Relaxed crystal structures

TmPt2 (Fd-3m), relaxed in PBE:
{"group": "Fd-3m", "origin": 2, "cell": {"a": 7.643}, "sites": [["Tm", "8b", 0.375, 0.375, 0.375], ["Pt", "16c", 0, 0, 0]]}

TmPt2B (P6222), relaxed in PBE:
{"group": "P6_222", "cell": {"a": 5.301, "c": 7.963}, "sites": [["Tm", "3c", 0.5, 0, 0], ["Pt", "6i", 0.1523, 0.3046, 0], ["B", "3d", 0.5, 0, 0.5]]}

TmPt3B (P4mm), relaxed in PBE:
{"group": "P4mm", "cell": {"a": 3.964, "c": 5.04}, "sites": [["Tm", "1b", 0.5, 0.5, 0], ["Pt", "2c", 0.5, 0, 0.5218], ["Pt", "1a", 0, 0, 0.1177], ["B", "1a", 0, 0, 0.711]]}

TmPt2Si2 (P4/nmm), relaxed in PBE:
{"group": "P4/nmm", "origin": 2, "cell": {"a": 4.157, "c": 9.933}, "sites": [["Tm", "2c", 0.25, 0.25, 0.7485], ["Pt", "2a", 0.75, 0.25, 0], ["Pt", "2c", 0.25, 0.25, 0.3741], ["Si", "2b", 0.75, 0.25, 0.5], ["Si", "2c", 0.25, 0.25, 0.1352]]}

TmIrPtSi2 (P4/nmm), relaxed in PBE:
{"group": "P4/nmm", "origin": 2, "cell": {"a": 4.101, "c": 9.981}, "sites": [["Tm", "2c", 0.25, 0.25, 0.7507], ["Ir", "2a", 0.75, 0.25, 0], ["Pt", "2c", 0.25, 0.25, 0.3684], ["Si", "2b", 0.75, 0.25, 0.5], ["Si", "2c", 0.25, 0.25, 0.129]]}

TmScPt6B2 (P4mm), relaxed in PBE:
{"group": "P4mm", "cell": {"a": 5.554, "c": 5.041}, "sites": [["Tm", "1a", 0, 0, 0], ["Sc", "1b", 0.5, 0.5, -0.0097], ["Pt", "4d", 0.2512, 0.2512, 0.5289], ["Pt", "2c", 0.5, 0, 0.1253], ["B", "2c", 0.5, 0, 0.7211]]}

TmPt4In (F-43m), relaxed in PBE:
{"group": "F-43m", "cell": {"a": 7.617}, "sites": [["Tm", "4a", 0, 0, 0], ["In", "4c", 0.25, 0.25, 0.25], ["Pt", "16e", 0.6247, 0.6247, 0.6247]]}

TmPt3B (I4mm), relaxed in PBE:
{"group": "I4mm", "cell": {"a": 3.948, "c": 10.18}, "sites": [["Tm", "2a", 0, 0, 0], ["Pt", "4b", 0, 0.5, 0.2675], ["Pt", "2a", 0, 0, 0.5666], ["B", "2a", 0, 0, 0.3645]]}

TmIrPt2B (P4mm), relaxed in PBE:
{"group": "P4mm", "cell": {"a": 4.019, "c": 4.835}, "sites": [["Tm", "1b", 0.5, 0.5, 0], ["Pt", "2c", 0.5, 0, 0.4954], ["Ir", "1a", 0, 0, 0.0882], ["B", "1a", 0, 0, 0.6776]]}

CaPt3B (P4mm), relaxed in PBE:
{"group": "P4mm", "cell": {"a": 4.024, "c": 4.948}, "sites": [["Ca", "1b", 0.5, 0.5, 0], ["Pt", "2c", 0.5, 0, 0.5123], ["Pt", "1a", 0, 0, 0.1056], ["B", "1a", 0, 0, 0.6925]]}

TmYbPt6B2 (P4mm), relaxed in PBE:
{"group": "P4mm", "cell": {"a": 5.636, "c": 5.008}, "sites": [["Tm", "1a", 0, 0, 0], ["Yb", "1b", 0.5, 0.5, -0.0014], ["Pt", "4d", 0.249, 0.249, 0.5151], ["Pt", "2c", 0.5, 0, 0.1098], ["B", "2c", 0.5, 0, 0.7005]]}

Tm2PdPt5B2 (P4mm), relaxed in PBE:
{"group": "P4mm", "cell": {"a": 5.634, "c": 4.969}, "sites": [["Tm", "2c", 0.5, 0, 0], ["Pt", "4d", 0.2501, 0.2501, 0.5086], ["Pt", "1a", 0, 0, 0.1041], ["Pd", "1b", 0.5, 0.5, 0.1026], ["B", "1a", 0, 0, 0.6933], ["B", "1b", 0.5, 0.5, 0.6836]]}
